Relaxed structures: Pm-3m ScPt(111) on P-3m1 La2O3(0001)

3 cells of ScPt(111) on 4 of La2O3(0001), with [11-2] along [11-20]; the film is strained by −2.4% and −2.4% in the plane and +2.4% along its normal. The learned potential PET-MAD placed the film on the substrate, for up to three pairs of terminations. DFT then relaxed up to 6 Å on each side of the interface, with the rest of the substrate held and the rest of the film rigid, and the same atoms of each slab alone.

The interface (24 La, 36 O, 21 Pt and 21 Sc atoms), relaxed in r2SCAN+rVV10:
102
Lattice="7.8482 0 0 -3.9241 6.7967 0 0 0 44.8" pbc="T T F"
O -0.001 2.262 6.982
O 3.923 2.262 6.982
O -1.963 5.66 6.982
O 1.961 5.66 6.982
La 1.959 1.127 7.61
La 5.883 1.127 7.61
La -0.003 4.525 7.61
La 3.921 4.525 7.61
O 0.003 0.007 9.145
O 3.927 0.007 9.145
O -1.959 3.405 9.145
O 1.965 3.405 9.145
La -0.003 2.263 10.639
La 3.921 2.263 10.639
La -1.965 5.662 10.639
La 1.959 5.662 10.639
O 1.964 1.134 11.312
O 5.888 1.134 11.312
O 0.002 4.532 11.312
O 3.926 4.532 11.312
O 0 2.266 13.078
O 3.924 2.266 13.078
O -1.962 5.664 13.078
O 1.962 5.664 13.078
La 1.962 1.133 13.736
La 5.886 1.133 13.736
La 0 4.531 13.736
La 3.924 4.531 13.736
O 0 0 15.227
O 3.924 0 15.227
O -1.962 3.398 15.227
O 1.962 3.398 15.227
La 0 2.266 16.718
La 3.924 2.266 16.718
La -1.962 5.664 16.718
La 1.962 5.664 16.718
O 1.962 1.133 17.376
O 5.886 1.133 17.376
O 0 4.531 17.376
O 3.924 4.531 17.376
O 3.925 2.266 19.056
O 0.017 2.288 19.241
O -1.951 5.639 19.243
O 1.934 5.668 19.242
La 2.02 1.136 19.829
La 5.856 1.181 19.83
La 3.897 4.48 19.829
La 0 4.531 19.895
O 4.114 0.365 21.367
O 2.182 3.054 21.362
O 5.477 3.383 21.363
O 0.001 0.01 21.594
O 0 4.532 22.36
La 0.289 2.266 22.897
La 3.925 2.271 22.88
La -2.103 5.417 22.9
La 1.811 5.917 22.907
O 2.123 0.845 23.73
O 6.059 1.425 23.733
O 3.593 4.545 23.728
Pt 0.004 4.548 25.638
Sc 2.46 0.361 25.66
Sc 6.314 1.966 25.662
Sc 3.007 4.497 25.66
Pt -0.001 0.01 26.853
Pt 3.927 2.272 26.866
Sc 1.121 2.572 27.431
Sc -2.263 4.559 27.433
Sc 1.146 6.487 27.425
Pt 2.594 0.071 28.612
Pt 6.501 2.226 28.611
Pt 2.683 4.525 28.612
Sc -0.001 0.007 29.508
Sc 3.925 2.272 29.54
Sc 0.002 4.54 29.593
Pt 1.292 2.29 30.449
Pt -2.592 4.546 30.448
Pt 1.302 6.782 30.454
Sc 2.615 0.006 31.454
Sc -1.309 2.271 31.454
Sc 2.615 4.537 31.454
Pt -0.001 0.006 32.424
Pt 3.923 2.271 32.424
Pt -0.001 4.537 32.424
Sc 5.228 0.004 33.36
Sc 1.304 2.27 33.36
Sc 5.228 4.535 33.36
Pt 2.609 0.005 34.379
Pt 6.533 2.271 34.379
Pt 2.609 4.537 34.379
Sc 7.839 0.003 35.295
Sc 3.915 2.269 35.295
Sc -0.009 4.534 35.295
Pt 5.219 0.001 36.107
Pt 1.295 2.267 36.107
Pt 5.219 4.532 36.107
Sc 2.606 0 37.379
Sc 6.53 2.266 37.379
Sc 2.605 4.532 37.379
Pt 3.911 2.264 37.833
Pt -0.013 4.53 37.833
Pt 3.911 6.795 37.833

The strained slab of Pm-3m ScPt(111) alone (21 Pt and 21 Sc atoms), relaxed in r2SCAN+rVV10:
42
Lattice="7.8482 0 0 -3.9241 6.7967 0 0 0 25.6" pbc="T T F"
Sc 2.624 0.022 6.718
Sc -1.301 2.287 6.718
Sc 2.624 4.553 6.718
Pt 0.008 0.022 7.703
Pt 3.932 2.288 7.704
Pt 0.008 4.553 7.703
Sc 5.239 0.021 8.561
Sc 1.315 2.287 8.561
Sc -2.608 4.552 8.561
Pt 2.623 0.021 9.475
Pt -1.301 2.286 9.476
Pt 2.623 4.552 9.475
Sc 0.006 0.018 10.52
Sc 3.93 2.284 10.52
Sc 0.006 4.55 10.52
Pt 5.236 0.015 11.421
Pt 1.312 2.281 11.42
Pt -2.611 4.547 11.421
Sc 2.623 0.019 12.447
Sc -1.301 2.284 12.447
Sc 2.623 4.55 12.447
Pt 0.006 0.019 13.418
Pt 3.931 2.284 13.418
Pt 0.007 4.55 13.418
Sc 5.235 0.017 14.354
Sc 1.311 2.283 14.354
Sc -2.613 4.548 14.354
Pt 2.616 0.018 15.373
Pt -1.308 2.284 15.373
Pt 2.616 4.55 15.373
Sc -0.001 0.016 16.289
Sc 3.923 2.282 16.289
Sc -0.001 4.547 16.289
Pt 5.227 0.014 17.101
Pt 1.303 2.28 17.101
Pt -2.621 4.545 17.101
Sc 2.613 0.014 18.372
Sc -1.311 2.279 18.372
Sc 2.613 4.545 18.372
Pt -0.006 0.011 18.826
Pt 3.918 2.277 18.826
Pt -0.006 4.543 18.826

The interface (24 La, 36 O, 21 Pt and 21 Sc atoms), relaxed in r2SCAN+rVV10:
102
Lattice="7.8482 0 0 -3.9241 6.7967 0 0 0 44.8" pbc="T T F"
O -0.001 2.262 7.157
O 3.923 2.262 7.157
O -1.963 5.66 7.157
O 1.961 5.66 7.157
La 1.959 1.127 7.785
La 5.883 1.127 7.785
La -0.003 4.525 7.785
La 3.921 4.525 7.785
O 0.003 0.007 9.32
O 3.927 0.007 9.32
O -1.959 3.405 9.32
O 1.965 3.405 9.32
La -0.003 2.263 10.814
La 3.921 2.263 10.814
La -1.965 5.662 10.814
La 1.959 5.662 10.814
O 1.964 1.134 11.487
O 5.888 1.134 11.487
O 0.002 4.532 11.487
O 3.926 4.532 11.487
O 0 2.266 13.253
O 3.924 2.266 13.253
O -1.962 5.664 13.253
O 1.962 5.664 13.253
La 1.962 1.133 13.911
La 5.886 1.133 13.911
La 0 4.531 13.911
La 3.924 4.531 13.911
O 0 0 15.402
O 3.924 0 15.402
O -1.962 3.398 15.402
O 1.962 3.398 15.402
La 0 2.266 16.892
La 3.924 2.266 16.892
La -1.962 5.664 16.892
La 1.962 5.664 16.892
O 1.962 1.133 17.551
O 5.886 1.133 17.551
O 0 4.531 17.551
O 3.924 4.531 17.551
O 1.961 5.663 19.222
O 0.013 2.239 19.419
O 3.891 2.265 19.4
O -1.943 5.69 19.435
La 5.853 1.083 20.007
La 0.069 4.536 20
La 3.889 4.575 20.002
La 1.966 1.144 20.068
O 2.118 3.776 21.524
O 0.25 6.493 21.53
O 3.513 6.723 21.558
O 5.844 3.346 21.726
O 1.937 1.148 22.557
La -1.749 5.661 22.995
La -0.165 2.03 23.061
La 3.784 2.463 23.069
La 1.951 5.644 23.055
O 5.521 1.135 23.94
O 0.076 4.235 23.855
O 4.127 4.794 23.924
Sc 0.189 4.072 25.831
Pt -1.208 6.579 25.813
Sc 5.234 1.089 25.908
Pt 0.232 1.211 25.904
Pt 2.716 2.661 25.895
Sc 4.288 5.033 25.887
Pt 1.965 5.541 27.445
Pt 5.93 3.28 27.567
Pt 1.947 1.137 27.994
Sc -0.684 5.643 28.339
Sc 7.171 1.02 28.418
Sc 3.321 3.371 28.412
Pt 0.627 3.384 29.436
Pt 4.583 1.064 29.47
Pt 4.588 5.614 29.513
Sc 1.94 5.605 30.341
Sc 5.9 3.35 30.366
Sc 1.956 1.108 30.514
Pt 7.187 1.097 31.365
Pt 3.263 3.363 31.365
Pt -0.661 5.628 31.365
Sc 4.571 1.097 32.335
Sc 0.647 3.363 32.335
Sc 4.571 5.628 32.335
Pt 1.954 1.098 33.309
Pt 5.878 3.364 33.309
Pt 1.954 5.629 33.309
Sc 7.186 1.097 34.213
Sc 3.262 3.363 34.213
Sc -0.662 5.628 34.213
Pt 4.567 1.098 35.228
Pt 0.643 3.364 35.228
Pt 4.567 5.629 35.228
Sc 1.952 1.099 36.175
Sc 5.876 3.364 36.175
Sc 1.952 5.63 36.175
Pt 7.181 1.1 37.039
Pt 3.257 3.366 37.039
Pt -0.668 5.631 37.039
Sc 4.565 1.101 37.996
Sc 0.641 3.367 37.996
Sc 4.565 5.632 37.996

The strained slab of Pm-3m ScPt(111) alone (21 Pt and 21 Sc atoms), relaxed in r2SCAN+rVV10:
42
Lattice="7.8482 0 0 -3.9241 6.7967 0 0 0 25.6" pbc="T T F"
Pt 7.024 0.979 6.769
Pt 3.1 3.243 6.769
Pt -0.826 5.51 6.769
Sc 4.407 0.975 7.228
Sc 0.482 3.243 7.228
Sc 4.405 5.507 7.228
Pt 1.789 0.975 8.433
Pt 5.713 3.24 8.434
Pt 1.789 5.506 8.435
Sc 7.02 0.973 9.294
Sc 3.096 3.238 9.294
Sc -0.829 5.504 9.293
Pt 4.401 0.968 10.245
Pt 0.477 3.235 10.246
Pt 4.401 5.5 10.248
Sc 1.788 0.973 11.208
Sc 5.712 3.237 11.208
Sc 1.787 5.504 11.208
Pt 7.021 0.975 12.196
Pt 3.097 3.24 12.196
Pt -0.828 5.506 12.196
Sc 4.405 0.975 13.166
Sc 0.48 3.24 13.166
Sc 4.405 5.506 13.166
Pt 1.787 0.976 14.14
Pt 5.711 3.241 14.14
Pt 1.787 5.507 14.14
Sc 7.019 0.975 15.044
Sc 3.095 3.241 15.044
Sc -0.829 5.506 15.044
Pt 4.4 0.976 16.06
Pt 0.476 3.241 16.06
Pt 4.4 5.507 16.06
Sc 1.785 0.977 17.006
Sc 5.709 3.242 17.006
Sc 1.785 5.508 17.006
Pt 7.014 0.978 17.871
Pt 3.09 3.244 17.871
Pt -0.834 5.509 17.871
Sc 4.398 0.979 18.828
Sc 0.474 3.244 18.828
Sc 4.398 5.51 18.828
